Relaxed structures: amorphous Fe58B27Ta9Co6

A learned potential made each cell by melting and quenching, and DFT then relaxed it at 0 K.

A cell of the glass, with its volume free (27 B, 6 Co, 58 Fe and 9 Ta atoms), relaxed in r2SCAN:
100
Lattice="10.1732 0 0 0 10.1732 0 0 0 10.1732" pbc="T T T"
B 3.18 7.414 0.083
Fe 3.882 5.401 0.331
Fe 3.555 1.658 0.365
Fe 7.813 7.062 0.379
Fe 5.403 7.536 0.525
Fe 1.603 8.822 0.678
Fe 1.543 6.325 0.8
B 8.917 1.01 0.858
Fe 0.971 1.072 1.119
Fe 1.985 3.781 1.076
Fe 6.106 5.138 1.344
B 9.741 6.766 1.301
Fe 5.485 9.936 1.437
Fe 9.39 9.092 1.471
Fe 7.268 2.636 1.682
Fe 9.793 2.925 1.651
B 7.246 8.691 1.674
B 7.537 0.355 1.814
Fe 8.218 4.978 1.871
B 4.64 6.217 2.109
Fe 3.56 7.928 2.1
B 4.517 1.346 2.24
Fe 2.939 10.171 2.223
B 2.708 2.055 2.253
Fe 4.451 3.421 2.323
B 0.89 9.802 2.622
Fe 2.88 5.531 2.804
Fe 6.042 7.489 2.789
Ta 0.227 5.171 2.874
Fe 8.545 7.35 2.905
Fe 1.186 7.691 2.931
Fe 9.138 0.982 3.005
B 6.592 3.902 3.267
Fe 6.264 1.564 3.472
Co 1.969 3.482 3.522
Co 7.391 9.448 3.627
Fe 5.299 5.382 3.815
Fe 1.185 1.353 3.907
Fe 3.716 1.7 4.062
Ta 4.849 9.527 4.144
B 5.241 3.145 4.24
Ta 8.681 3.234 4.218
Fe 7.604 5.654 4.234
Fe 9.821 9.236 4.252
B 9.997 6.973 4.379
Fe 2.238 9.393 4.424
Co 3.507 7.2 4.493
B 6.877 7.723 4.574
Fe 1.5 5.802 4.926
B 9.516 5.409 5.158
Fe 7.656 0.999 5.348
B 9.72 1.406 5.252
Ta 3.64 4.351 5.292
B 2.519 2.306 5.48
Fe 0.685 3.571 5.611
Fe 6.528 3.888 5.623
Co 8.544 7.515 5.621
B 3.049 0.581 5.785
Fe 1.033 7.914 5.814
Fe 6.587 9.115 6.142
Ta 5.745 6.52 6.245
Ta 5.119 1.763 6.316
Fe 9.431 9.856 6.503
Fe 4.006 8.776 6.607
Fe 1.104 1.467 6.709
Fe 2.936 6.501 6.726
B 1.791 4.855 6.793
Fe 8.223 5.085 6.824
Fe 0.161 6.118 7.311
Fe 1.835 9.552 7.291
Ta 9.016 2.444 7.37
Fe 2.732 3.143 7.382
B 0.136 8.281 7.622
B 0.662 3.871 7.737
B 5.229 10.011 7.68
Co 7.353 0.428 7.794
Fe 4.55 4.583 7.877
Fe 8.263 8.053 7.868
Fe 3.361 0.908 8.035
Fe 6.629 3.319 8.018
B 4.481 2.578 8.513
Fe 4.299 6.875 8.538
Fe 6.064 8.411 8.514
B 8.541 6.245 8.601
Fe 1.927 7.639 8.598
Fe 2.022 5.127 8.899
Fe 6.546 5.674 8.96
Ta 9.964 10.149 9.042
Fe 1.429 2.403 9.22
Fe 5.592 1.002 9.318
B 3.327 3.546 9.477
Fe 3.851 9.263 9.549
B 2.093 0.326 9.591
Fe 9.946 7.457 9.563
Fe 7.764 2.03 9.657
Ta 9.524 4.54 9.678
B 9.741 2.116 9.861
Fe 7.572 9.601 10.011
Co 5.352 3.406 10.12
B 7.263 3.993 10.156

A cell of the glass, with its volume free (27 B, 6 Co, 58 Fe and 9 Ta atoms), relaxed in r2SCAN:
100
Lattice="10.2052 0 0 0 10.2052 0 0 0 10.2052" pbc="T T T"
B 7.289 0.297 0.015
Fe 9.449 0.54 0.077
Fe 3.058 4.304 0.229
Fe 5.219 2.988 0.311
Fe 3.75 0.678 0.355
Fe 1.563 2.268 0.397
B 4.143 6 0.414
B 8.075 6.582 0.443
Fe 7.999 8.644 0.393
Fe 9.491 3.383 0.641
Fe 3.552 7.99 0.559
B 6.054 1.246 0.748
B 1.045 4.741 0.67
Fe 1.465 9.965 0.682
B 5.653 5.058 0.788
Fe 5.778 9.329 1.104
B 9.854 8.875 1.202
B 3.423 2.66 1.411
Co 6.999 3.352 1.702
Fe 2.519 5.939 1.919
Ta 9.95 6.25 1.971
Fe 7.113 5.757 2.13
Fe 1.428 8.182 2.067
Ta 7.829 0.937 2.262
Fe 4.91 6.862 2.31
Co 0.156 1.832 2.357
Fe 1.624 3.79 2.434
Fe 4.582 4.302 2.378
Fe 3.726 9.348 2.483
Fe 4.963 1.563 2.582
Fe 2.417 1.262 2.667
Fe 8.263 8.313 2.694
Fe 8.993 3.879 2.975
Fe 0.033 9.885 3.039
B 3.072 7.501 3.249
B 6.581 7.439 3.456
B 1.454 6.892 3.614
Fe 6.127 9.544 3.582
Co 8.348 6.173 4.033
B 0.501 3.062 4.082
Fe 3.258 5.544 4.187
B 8.57 9.744 4.213
Ta 6.73 3.077 4.32
B 4.564 3.879 4.331
Fe 1.923 9.031 4.337
Fe 0.672 5.173 4.4
Fe 9.183 1.76 4.489
Fe 3.769 0.301 4.576
Fe 2.607 3.023 4.633
Fe 4.575 7.963 4.641
B 5.682 1.02 4.754
Ta 5.892 5.746 4.798
Fe 9.906 7.809 4.814
B 4.609 2.3 4.947
Fe 1.144 1.086 5.085
Fe 7.297 8.263 5.281
Fe 8.858 4.334 5.387
Fe 7.503 0.632 5.502
Fe 1.976 7.084 5.677
B 9.012 9.52 5.982
B 3.894 6.388 6.051
B 2.352 10.101 6.121
B 8.162 2.534 6.238
Co 0.456 3.08 6.18
Fe 2.039 4.897 6.365
Fe 8.004 6.412 6.436
Fe 5.513 9.733 6.384
Ta 4.41 4.086 6.609
Fe 3.768 1.339 6.667
Fe 3.517 8.618 6.727
Fe 6.148 1.95 6.806
Fe 0.701 9.092 6.781
B 2.39 2.832 6.912
B 9.066 8.075 6.976
Fe 6.948 4.165 7.118
Fe 5.643 7.122 7.103
Fe 9.364 1.084 7.222
Fe 0.197 6.403 7.41
Fe 9.089 3.48 7.938
B 8.443 5.338 8.034
Ta 7.635 9.618 8.027
Ta 1.551 0.96 8.211
B 6.742 5.89 8.242
B 3.795 0.158 8.347
Ta 3.304 6.412 8.314
B 5.783 3.042 8.507
Ta 1.29 4.014 8.632
Co 8.114 7.223 8.699
Fe 3.629 2.57 8.761
Fe 5.609 0.954 8.896
Fe 2.388 8.845 8.89
Fe 5.02 8.766 8.909
Fe 5.136 4.905 8.983
B 9.973 2.152 9.17
Fe 10.173 8.472 9.192
Fe 7.667 2.208 9.488
Fe 9.691 5.566 9.651
Fe 7.456 4.692 9.837
Fe 1.511 6.674 10.033
Co 5.984 6.948 10.053

A cell of the glass, with its volume free (27 B, 6 Co, 58 Fe and 9 Ta atoms), relaxed in r2SCAN:
100
Lattice="10.1564 0 0 0 10.1564 0 0 0 10.1564" pbc="T T T"
Fe 8.406 4.819 0.071
B 0.519 5.172 0.09
Fe 1.805 6.874 0.127
Fe 5.559 8.888 0.054
Fe 1.966 0.516 0.715
Fe 5.626 4.793 0.745
B 8.879 8.36 0.653
Fe 7.571 9.967 0.678
B 4.242 0.193 0.863
Fe 7.28 6.95 0.971
B 5.166 6.979 0.997
Fe 3.436 8.351 1.023
Ta 4.056 2.49 1.116
Fe 9.933 3.354 1.058
Fe 7.112 2.56 1.183
Fe 0.73 8.704 1.231
Fe 9.67 0.851 1.398
Fe 3.594 5.896 1.84
Ta 9.787 6.49 1.905
Fe 1.532 4.778 2.097
Fe 5.805 0.682 2.238
Fe 1.648 2.393 2.309
B 1.976 7.025 2.272
B 8.8 2.326 2.425
B 7.894 0.79 2.546
B 1.129 0.316 2.609
B 5.708 3.217 2.589
Fe 5.902 8.474 2.609
Fe 8.651 8.98 2.638
Fe 3.238 10.135 2.729
Ta 7.77 4.625 2.753
Co 5.669 6.152 3.015
Fe 3.699 3.978 3.292
Fe 3.619 7.73 3.59
Fe 7.313 2.319 3.744
Ta 0.886 8.38 3.804
Fe 9.676 0.704 3.86
Fe 9.903 3.081 3.888
Fe 8.111 7.225 3.939
B 1.698 3.857 4.042
Fe 4.868 1.901 4.141
Fe 9.961 5.402 4.133
Fe 2.084 5.917 4.344
Fe 5.789 4.092 4.465
Ta 2.34 1.567 4.609
Ta 7.072 10.038 4.734
B 6.802 5.837 4.773
B 2.61 9.36 4.805
Fe 4.552 9.75 4.791
B 9.099 8.938 4.946
Fe 5.7 7.708 5.106
Fe 4.388 5.798 5.306
B 6.414 2.225 5.555
B 8.493 5.903 5.573
B 0.377 1.676 5.657
Fe 7.835 3.987 5.741
Fe 8.561 1.825 5.835
Fe 3.157 3.84 5.904
Fe 0.082 7.134 5.927
Co 0.689 9.878 5.88
Fe 2.812 7.588 6.076
Ta 0.492 3.925 6.197
Fe 7.828 7.729 6.344
Fe 4.58 1.4 6.572
Fe 5.432 3.709 6.666
Fe 2.914 9.857 6.819
Fe 6.449 5.921 6.86
B 4.715 7.107 6.995
Fe 8.67 9.753 7.08
Fe 2.121 1.896 7.181
Ta 5.633 9.213 7.442
Fe 6.904 1.747 7.549
Co 8.925 5.471 7.532
B 8.643 3.288 7.607
Fe 9.995 1.522 7.729
B 9.358 7.682 7.794
B 2.299 3.88 7.894
Fe 3.977 5.37 7.915
Fe 1.088 8.569 7.859
Ta 1.325 6.01 7.964
Fe 4.236 2.938 8.534
Fe 6.878 4.217 8.499
Fe 3.482 7.904 8.594
B 1.465 0.469 8.725
B 7.423 0.09 8.759
Fe 0.202 3.649 8.846
B 7.611 6.238 8.88
Co 7.691 8.265 8.928
Fe 3.583 0.294 9.023
Fe 5.641 6.769 8.99
Fe 8.351 1.996 9.433
Fe 9.709 9.692 9.362
Fe 2.077 2.423 9.492
Fe 5.757 1.005 9.64
Co 9.544 6.879 9.588
B 1.949 9.04 9.649
B 5.941 2.957 9.731
B 0.269 1.574 9.823
Co 2.608 4.616 9.916
B 3.885 6.292 10
